Relaxed crystal structures

La2Mo3O12 (C2/c), relaxed in r2SCAN:
{"group": "C2/c", "cell": {"a": 7.594, "b": 11.909, "c": 12.035, "beta": 108.26}, "sites": [["La", "8f", 0.1706, 0.1236, 0.0908], ["Mo", "4e", 0, 0.8751, 0.25], ["Mo", "8f", 0.1656, 0.3708, 0.5746], ["O", "8f", 0.0169, 0.447, 0.9007], ["O", "8f", 0.0621, 0.2748, 0.4616], ["O", "8f", 0.1203, 0.2036, 0.8797], ["O", "8f", 0.157, 0.0442, 0.4576], ["O", "8f", 0.1622, 0.0385, 0.7168], ["O", "8f", 0.232, 0.1978, 0.291]]}

LaYO2(O2) (Cm), relaxed in r2SCAN:
{"group": "Cm", "cell": {"a": 6.66, "b": 3.981, "c": 6.462, "beta": 98.01}, "sites": [["La", "2a", 0, 0, 0], ["Y", "2a", 0.398, 0, 0.4614], ["O", "2a", 0.0522, 0, 0.387], ["O", "2a", 0.3546, 0, 0.1062], ["O", "2a", 0.624, 0, 0.7869], ["O", "2a", 0.7826, 0, 0.6462]]}

La3BiO6 (P21/c), relaxed in r2SCAN:
{"group": "P2_1/c", "cell": {"a": 12.405, "b": 5.849, "c": 11.236, "beta": 116.14}, "sites": [["Bi", "4e", 0.2541, 0.2601, 0.9982], ["La", "4e", 0.0017, 0.7344, 0.8961], ["La", "4e", 0.2495, 0.8132, 0.2501], ["La", "4e", 0.5049, 0.754, 0.1119], ["O", "4e", 0.3394, 0.0141, 0.9103], ["O", "4e", 0.1186, 0.4332, 0.8177], ["O", "4e", 0.1264, 0.0193, 0.0383], ["O", "4e", 0.13, 0.533, 0.0969], ["O", "4e", 0.4103, 0.9659, 0.2199], ["O", "4e", 0.3748, 0.5095, 0.9589]]}

La3BiO6 (I213), relaxed in r2SCAN:
{"group": "I2_13", "cell": {"a": 11.334}, "sites": [["Bi", "8a", 0.2486, 0.2486, 0.2486], ["La", "12b", 0.9685, 0, 0.25], ["La", "12b", 0.4709, 0, 0.25], ["O", "24c", 0.3815, 0.1621, 0.3694], ["O", "24c", 0.1053, 0.3634, 0.1092]]}

La3BiO6 (R-3), no spin, relaxed in r2SCAN:
{"group": "R-3", "cell": {"a": 10.254, "c": 11.948}, "sites": [["La", "18f", 0.0389, 0.2656, 0.2087], ["Bi", "3a", 0, 0, 0], ["Bi", "3b", 0, 0, 0.5], ["O", "18f", 0.028, 0.1879, 0.8713], ["O", "18f", 0.0287, 0.2192, 0.4045]]}
